Relaxed structures from a DFT study of one Zn atom on free-standing monolayer 1H-WSe2 with two neighbouring Se vacancies in the upper face

They can include metastable forms and reference structures, such as a clean host or a free molecule. Learned potentials proposed many of the starting structures, and made any amorphous part.

A slab (Se52W27Zn), relaxed in r2SCAN+rVV10:
80
Lattice="14.8463 8.5715 0 -14.8463 8.5715 0 0 0 17" pbc="T T F"
Se -0.873 1.548 6.626
Se -2.52 4.334 6.899
Se 0.839 4.293 6.922
Se 12.38 7.188 6.908
Se 10.692 10.042 6.914
Se 2.511 12.82 6.915
Se 0.754 15.727 6.907
Se 2.434 1.411 6.969
Se -5.797 4.32 6.983
Se 4.12 4.266 7.031
Se 2.477 7.14 7.004
Se 5.777 7.129 7.035
Se -10.755 7.171 6.979
Se -7.451 7.183 7.03
Se -4.151 7.191 7.009
Se -0.84 7.185 6.972
Se 9.072 7.152 7.003
Se -2.486 10.04 7.021
Se 0.817 10.011 7.002
Se 4.137 9.98 7.004
Se 7.419 10.001 6.997
Se -4.097 12.9 7.045
Se -0.817 12.875 6.975
Se 5.78 12.865 6.999
Se 7.422 4.291 7.054
Se -9.109 10.017 7.057
Se -5.79 10.039 7.054
W 13.973 8.405 8.425
W 0.628 2.325 8.484
W -2.391 2.368 8.465
W -0.842 5.228 8.576
W -4.133 5.252 8.635
W -12.488 8.005 8.608
W 10.772 8.144 8.6
W 2.488 10.962 8.65
W 9.082 10.981 8.636
W 0.93 13.791 8.569
W 4.091 13.815 8.633
W 4.047 2.367 8.693
W 2.452 5.221 8.658
W 5.759 5.231 8.708
W -7.43 5.259 8.67
W 9.088 5.274 8.698
W -9.129 8.098 8.697
W -5.791 8.12 8.699
W -2.48 8.119 8.668
W 0.817 8.095 8.656
W 4.118 8.089 8.683
W 7.439 8.109 8.681
W -7.447 10.965 8.724
W -4.115 10.99 8.705
W -0.819 10.989 8.666
W 5.778 10.954 8.666
W -2.406 13.91 8.656
Se 2.2 1.354 10.239
Se -2.431 4.202 10.223
Se 0.732 4.175 10.231
Se 10.851 10.049 10.229
Zn 0.449 15.759 10.227
Se -5.762 4.299 10.318
Se -10.84 7.125 10.318
Se -4.116 7.138 10.332
Se -0.833 7.104 10.295
Se 2.446 7.124 10.333
Se 9.145 7.205 10.325
Se 12.54 7.349 10.278
Se -2.454 10.028 10.347
Se 0.829 10.008 10.318
Se 4.124 10.006 10.333
Se 7.454 10.025 10.328
Se -4.059 12.937 10.338
Se 2.486 12.876 10.318
Se 5.754 12.875 10.314
Se -0.745 12.955 10.305
Se 4.068 4.269 10.356
Se 7.43 4.312 10.374
Se -7.455 7.152 10.352
Se 5.779 7.154 10.352
Se -9.146 10 10.368
Se -5.773 10.024 10.374

A slab (Se52W27Zn), relaxed in r2SCAN+rVV10:
80
Lattice="14.8463 8.5715 0 -14.8463 8.5715 0 0 0 17" pbc="T T F"
Se -0.838 1.403 5.742
Se 0.817 15.681 5.745
Se -12.376 9.973 5.944
Se -2.43 15.717 5.914
Se -5.762 4.276 6.042
Se -2.475 4.262 5.98
Se 0.852 4.254 5.973
Se -10.719 7.149 5.975
Se -0.811 7.141 6.033
Se 0.842 9.981 6.044
Se 10.753 10.007 5.99
Se -0.783 12.846 5.989
Se 2.473 12.834 5.98
Se 5.8 12.836 6.032
Se 4.144 4.246 6.074
Se -7.415 7.145 6.059
Se -4.115 7.142 6.06
Se 2.5 7.116 6.06
Se 5.8 7.116 6.088
Se 9.111 7.136 6.061
Se -9.077 10.002 6.075
Se -5.764 10.002 6.088
Se -2.459 9.999 6.061
Se 4.146 9.974 6.06
Se 7.45 9.978 6.061
Se -7.403 12.846 6.092
Se -4.094 12.858 6.06
W -0.698 16.718 7.424
W 0.698 2.255 7.522
W -12.526 8.014 7.529
W -2.329 2.307 7.563
W -0.807 5.185 7.647
W 4.108 13.817 7.645
W 0.853 13.937 7.564
W -7.414 5.229 7.709
W -4.098 5.208 7.695
W 2.472 5.184 7.703
W -9.101 8.086 7.704
W -5.765 8.084 7.736
W -2.452 8.083 7.718
W 0.841 8.073 7.71
W 4.139 8.075 7.736
W 7.468 8.085 7.736
W 10.839 8.115 7.657
W -10.785 10.893 7.713
W 5.794 10.944 7.717
W 9.122 10.943 7.7
W -4.091 10.961 7.736
W -0.788 10.966 7.702
W 2.481 10.956 7.697
W -5.727 13.814 7.735
W -2.383 13.864 7.654
W 5.783 5.209 7.753
W -7.424 10.941 7.753
Se -2.18 15.859 9.249
Se 0.773 4.111 9.279
Se -2.398 4.166 9.297
Se -10.878 7.149 9.281
Se -12.652 9.818 9.265
Se 10.893 10 9.305
Se -0.722 12.973 9.303
Se 2.431 12.95 9.296
Se 4.089 4.221 9.389
Se -5.746 4.27 9.369
Se -7.449 7.131 9.38
Se -4.095 7.107 9.38
Se -0.804 7.076 9.353
Se 2.472 7.092 9.38
Se 5.801 7.131 9.403
Se 9.19 7.172 9.366
Se -9.126 9.968 9.39
Se -5.751 9.995 9.403
Se -2.429 10.007 9.383
Se 0.845 9.997 9.37
Se 4.129 10.009 9.38
Se 7.471 10.002 9.382
Se -7.39 12.854 9.41
Se -4.022 12.909 9.366
Se 5.747 12.874 9.352
Zn -0.801 1.521 11.258

A slab (Se52W27Zn), relaxed in r2SCAN+rVV10:
80
Lattice="14.8463 8.5715 0 -14.8463 8.5715 0 0 0 17" pbc="T T F"
Zn 13.838 8.01 5.261
Se -0.88 1.435 8.064
Se 0.781 15.701 8.064
Se 12.365 7.164 8.233
Se 2.427 1.426 8.276
Se -2.518 4.287 8.307
Se 0.811 4.274 8.304
Se -10.761 7.174 8.304
Se 10.709 10.032 8.313
Se -0.826 12.867 8.314
Se 2.432 12.857 8.307
Se -5.805 4.3 8.371
Se 4.102 4.27 8.405
Se 7.4 4.298 8.421
Se 2.458 7.137 8.389
Se 5.757 7.139 8.417
Se -7.458 7.169 8.389
Se -4.159 7.165 8.388
Se -0.853 7.165 8.36
Se 9.065 7.158 8.387
Se -9.12 10.026 8.404
Se -5.807 10.026 8.417
Se -2.502 10.023 8.389
Se 0.799 10.004 8.371
Se 4.104 9.997 8.388
Se 7.407 10.003 8.388
Se -4.136 12.881 8.387
Se 5.757 12.86 8.36
W 14.102 8.168 9.734
W -2.374 2.33 9.888
W 0.653 2.276 9.859
W -12.57 8.037 9.859
W 0.809 13.959 9.888
W 4.021 2.346 10.044
W -4.141 5.232 10.024
W -0.849 5.21 9.973
W 2.43 5.207 10.034
W -7.457 5.252 10.038
W -9.143 8.11 10.034
W -2.494 8.107 10.046
W 0.798 8.097 10.038
W 10.795 8.139 9.98
W -0.831 10.989 10.029
W 2.438 10.979 10.024
W 5.752 10.968 10.045
W 9.079 10.966 10.029
W 4.065 13.84 9.972
W -2.422 13.889 9.981
W 5.74 5.232 10.082
W 9.077 5.265 10.063
W -5.807 8.107 10.065
W 4.096 8.098 10.065
W 7.424 8.109 10.064
W -7.467 10.964 10.082
W -4.133 10.985 10.064
Se 2.156 1.27 11.594
Se 0.728 4.136 11.609
Se -2.439 4.189 11.621
Se -10.922 7.172 11.609
Se 12.628 7.316 11.569
Se 10.852 10.02 11.629
Se -0.764 12.997 11.63
Se 2.387 12.974 11.622
Se 4.047 4.246 11.72
Se -5.788 4.293 11.697
Se 7.416 4.306 11.739
Se -4.136 7.131 11.709
Se -0.847 7.1 11.68
Se 2.428 7.116 11.709
Se -7.491 7.154 11.709
Se 5.759 7.155 11.732
Se 9.148 7.196 11.692
Se -9.168 9.991 11.72
Se -5.793 10.019 11.732
Se -2.471 10.03 11.711
Se 0.802 10.022 11.697
Se 4.086 10.033 11.708
Se 7.429 10.025 11.71
Se -4.062 12.934 11.692
Se 5.704 12.898 11.68

A slab (Se52W27Zn), relaxed in r2SCAN+rVV10:
80
Lattice="14.8463 8.5715 0 -14.8463 8.5715 0 0 0 17" pbc="T T F"
Zn -13.819 9.14 5.193
Se -0.866 1.419 8.139
Se 0.794 15.687 8.139
Se 2.451 1.418 8.344
Se 12.392 7.157 8.304
Se -5.785 4.288 8.439
Se -2.5 4.275 8.376
Se 0.828 4.264 8.367
Se -10.741 7.16 8.366
Se -0.834 7.154 8.427
Se 0.819 9.992 8.44
Se 10.73 10.021 8.385
Se 2.45 12.844 8.376
Se 5.777 12.847 8.427
Se -0.806 12.857 8.385
Se 4.122 4.258 8.472
Se 7.42 4.287 8.489
Se 2.477 7.126 8.456
Se 5.777 7.127 8.485
Se 9.086 7.147 8.456
Se -7.439 7.158 8.455
Se -4.139 7.154 8.456
Se -9.1 10.016 8.472
Se -5.787 10.015 8.485
Se -2.483 10.012 8.457
Se 4.123 9.985 8.456
Se 7.427 9.991 8.457
Se -4.116 12.87 8.456
W 14.124 8.157 9.814
W 0.674 2.266 9.92
W -12.549 8.026 9.92
W -2.356 2.321 9.961
W -0.831 5.198 10.039
W 10.815 8.127 10.049
W 4.084 13.828 10.039
W -2.403 13.878 10.049
W 0.83 13.945 9.962
W 4.041 2.336 10.115
W -7.438 5.241 10.105
W -4.122 5.221 10.092
W 2.449 5.195 10.1
W 5.76 5.221 10.15
W 9.096 5.254 10.131
W -9.125 8.098 10.099
W -5.788 8.096 10.133
W -2.475 8.096 10.113
W 0.818 8.085 10.105
W 4.115 8.086 10.133
W 7.444 8.097 10.132
W -7.447 10.953 10.15
W -4.114 10.974 10.132
W -0.812 10.978 10.098
W 2.458 10.967 10.093
W 5.771 10.955 10.113
W 9.099 10.955 10.098
Se 12.646 7.304 11.641
Se 2.175 1.258 11.66
Se 0.747 4.123 11.673
Se -2.42 4.182 11.692
Se -0.827 7.088 11.747
Se -10.904 7.161 11.673
Se 10.87 10.009 11.7
Se 5.723 12.886 11.747
Se -0.746 12.984 11.7
Se 2.41 12.96 11.692
Se 4.066 4.235 11.788
Se -5.77 4.283 11.765
Se 7.435 4.295 11.807
Se -7.473 7.143 11.775
Se -4.118 7.12 11.776
Se 2.447 7.104 11.776
Se 5.778 7.143 11.8
Se 9.167 7.184 11.761
Se -9.148 9.978 11.788
Se -5.773 10.007 11.8
Se -2.452 10.019 11.779
Se 0.822 10.009 11.765
Se 4.106 10.02 11.776
Se 7.448 10.014 11.778
Se -4.044 12.922 11.761

A slab (Se52W27Zn), relaxed in r2SCAN+rVV10:
80
Lattice="14.8463 8.5715 0 -14.8463 8.5715 0 0 0 17" pbc="T T F"
Se 0.856 15.679 6.661
Se -0.842 1.4 6.899
Se -2.489 4.316 6.927
Se 0.829 4.292 6.934
Se 12.376 7.146 6.873
Se -10.733 7.165 6.921
Se -12.352 9.974 6.898
Se 10.702 10.001 6.939
Se -0.81 12.845 6.912
Se 2.459 12.839 6.906
Se -5.78 4.288 6.988
Se 4.125 4.273 7.008
Se 7.423 4.291 7.014
Se -0.827 7.147 6.987
Se 2.482 7.134 6.997
Se 5.78 7.135 7.017
Se -7.431 7.154 6.986
Se -4.135 7.159 6.993
Se 9.092 7.152 7.01
Se -9.077 10.012 6.996
Se -5.78 10.011 7.009
Se -2.478 10.006 6.985
Se 0.825 9.988 6.972
Se 4.126 9.988 6.989
Se 7.422 9.993 6.997
Se 5.778 12.849 6.961
Se -4.124 12.861 6.982
W -0.683 16.526 8.422
W 0.821 2.336 8.531
W -12.521 8.029 8.487
W 0.822 13.935 8.483
W -2.494 2.402 8.562
W -7.441 5.244 8.644
W -4.12 5.241 8.641
W -0.832 5.21 8.621
W -9.103 8.1 8.636
W 10.802 8.117 8.627
W -10.76 10.914 8.647
W 9.083 10.947 8.647
W -0.809 10.97 8.627
W 2.46 10.966 8.625
W 5.767 10.959 8.65
W 4.088 13.823 8.577
W -2.426 13.85 8.589
W 2.457 5.217 8.651
W 5.77 5.229 8.681
W -5.787 8.099 8.665
W -2.476 8.105 8.654
W 0.827 8.095 8.65
W 4.121 8.094 8.67
W 7.436 8.1 8.673
W -7.434 10.956 8.675
W -4.112 10.968 8.66
W -5.753 13.815 8.665
Zn -0.839 1.241 10.233
Se -10.874 7.149 10.22
Se -12.515 9.857 10.249
Se -0.747 12.967 10.23
Se 2.401 12.961 10.222
Se 0.788 4.196 10.271
Se 4.092 4.247 10.322
Se -5.78 4.291 10.304
Se -2.458 4.254 10.288
Se 7.436 4.291 10.339
Se -7.463 7.143 10.315
Se -4.124 7.141 10.319
Se -0.824 7.12 10.3
Se 2.462 7.125 10.323
Se 5.777 7.145 10.339
Se 9.14 7.164 10.309
Se -9.111 9.983 10.322
Se -5.768 10.009 10.329
Se -2.45 10.025 10.314
Se 0.826 10.018 10.304
Se 4.104 10.027 10.313
Se 7.428 10.015 10.323
Se 10.789 10.002 10.298
Se -4.058 12.899 10.299
Se 5.723 12.887 10.286
Se -2.271 15.776 10.255

A slab (Se52W27Zn), relaxed in r2SCAN+rVV10:
80
Lattice="14.8463 8.5715 0 -14.8463 8.5715 0 0 0 17" pbc="T T F"
Zn 14.27 8.508 6.346
Se -0.943 2.121 6.365
Se 1.046 15.469 6.78
Se 2.441 1.455 7.039
Se 0.879 4.401 7.121
Se -2.58 4.438 7.152
Se -10.649 7.126 7.151
Se -0.834 7.224 7.228
Se 10.723 10.027 7.188
Se -0.835 12.782 7.211
Se 2.496 12.757 7.219
Se -2.394 15.718 7.244
Se -5.801 4.291 7.283
Se 4.142 4.276 7.28
Se 7.432 4.296 7.335
Se -7.415 7.149 7.292
Se 5.797 7.13 7.338
Se -4.162 7.196 7.291
Se 2.507 7.163 7.287
Se 9.109 7.151 7.31
Se -9.09 10.016 7.283
Se -5.799 10.019 7.331
Se -2.498 10.009 7.301
Se 0.843 9.984 7.287
Se 4.157 9.969 7.316
Se 7.435 9.982 7.311
Se 5.79 12.829 7.276
Se -4.127 12.855 7.297
W 0.573 2.35 8.545
W -2.325 2.44 8.635
W -12.527 8.053 8.604
W -0.835 5.259 8.797
W 0.792 13.866 8.776
W -0.411 16.303 8.843
W 4.001 2.323 8.872
W 2.467 5.221 8.902
W -4.149 5.27 8.924
W -9.108 8.097 8.909
W 0.827 8.085 8.941
W 10.844 8.143 8.885
W -0.81 10.943 8.943
W 9.118 10.952 8.928
W -2.413 13.815 8.906
W 4.085 13.815 8.864
W -7.438 5.243 8.955
W 5.763 5.217 8.989
W -5.796 8.105 8.984
W -2.482 8.102 8.951
W 4.136 8.081 8.991
W 7.464 8.093 8.988
W 2.485 10.926 8.953
W 5.79 10.948 8.976
W -7.461 10.958 8.986
W -4.126 10.968 8.981
W -5.736 13.826 8.984
Se 2.012 1.259 10.335
Se 0.718 4.097 10.392
Se -2.398 4.201 10.45
Se -10.947 7.2 10.432
Se 10.984 10.066 10.465
Se -0.747 12.93 10.544
Se 2.404 12.948 10.522
Se -2.184 15.809 10.524
Se 4.042 4.196 10.587
Se -5.761 4.277 10.606
Se 7.43 4.294 10.65
Se -7.487 7.15 10.621
Se -4.122 7.135 10.629
Se -0.824 7.08 10.566
Se 2.45 7.088 10.616
Se 9.207 7.199 10.608
Se -9.202 9.98 10.588
Se -5.797 10.013 10.649
Se -2.459 10.005 10.626
Se 0.832 9.985 10.619
Se 4.133 10.005 10.647
Se 7.485 10.012 10.632
Se -4.053 12.897 10.623
Se 5.716 12.896 10.594
Se 5.795 7.128 10.654

A slab (Se52W27Zn), relaxed in r2SCAN+rVV10:
80
Lattice="14.8463 8.5715 0 -14.8463 8.5715 0 0 0 17" pbc="T T F"
Zn 0.833 13.476 5.297
Se -0.858 1.413 8.037
Se 0.798 15.695 8.031
Se 12.396 7.156 8.203
Se -12.398 9.982 8.24
Se -5.781 4.285 8.336
Se -2.494 4.271 8.272
Se 0.833 4.259 8.268
Se -10.736 7.16 8.266
Se -0.829 7.15 8.323
Se 0.823 9.988 8.332
Se 10.733 10.016 8.281
Se 2.463 12.839 8.267
Se 5.782 12.845 8.324
Se -0.811 12.852 8.275
Se 4.125 4.254 8.368
Se -4.135 7.15 8.352
Se 2.481 7.122 8.351
Se 5.781 7.124 8.381
Se 9.089 7.144 8.352
Se -7.434 7.155 8.353
Se -9.096 10.012 8.368
Se -5.783 10.011 8.381
Se -2.479 10.008 8.352
Se 4.128 9.981 8.351
Se 7.432 9.988 8.353
Se -7.422 12.855 8.385
Se -4.113 12.868 8.352
W -0.72 16.725 9.716
W 0.676 2.262 9.823
W -12.544 8.02 9.822
W 0.834 13.941 9.841
W -2.351 2.316 9.856
W -0.826 5.195 9.937
W 10.817 8.123 9.947
W 4.091 13.827 9.937
W -2.401 13.877 9.947
W -7.433 5.238 10.002
W -4.117 5.217 9.989
W 2.453 5.192 9.997
W 5.763 5.217 10.046
W -9.119 8.095 9.997
W -5.783 8.093 10.029
W -2.47 8.092 10.009
W 0.822 8.082 10.001
W 4.119 8.083 10.028
W 7.448 8.094 10.028
W -10.803 10.902 10.007
W -7.443 10.95 10.046
W -4.11 10.971 10.027
W -0.807 10.975 9.991
W 2.462 10.964 9.986
W 5.776 10.953 10.009
W 9.103 10.952 9.994
W -5.747 13.823 10.028
Se -2.201 15.871 11.54
Se 0.752 4.122 11.573
Se -2.415 4.177 11.588
Se -0.823 7.086 11.644
Se -10.897 7.156 11.573
Se -12.667 9.825 11.559
Se 10.874 10.006 11.596
Se 5.727 12.883 11.644
Se -0.737 12.983 11.59
Se 2.409 12.96 11.582
Se 4.07 4.23 11.683
Se -5.764 4.279 11.662
Se -7.467 7.14 11.673
Se -4.112 7.117 11.673
Se 2.451 7.102 11.672
Se 5.781 7.14 11.696
Se 9.169 7.18 11.658
Se -9.145 9.977 11.683
Se -5.769 10.005 11.696
Se -2.447 10.017 11.673
Se 0.826 10.007 11.659
Se 4.108 10.018 11.671
Se 7.452 10.011 11.674
Se -7.409 12.863 11.703
Se -4.04 12.919 11.657
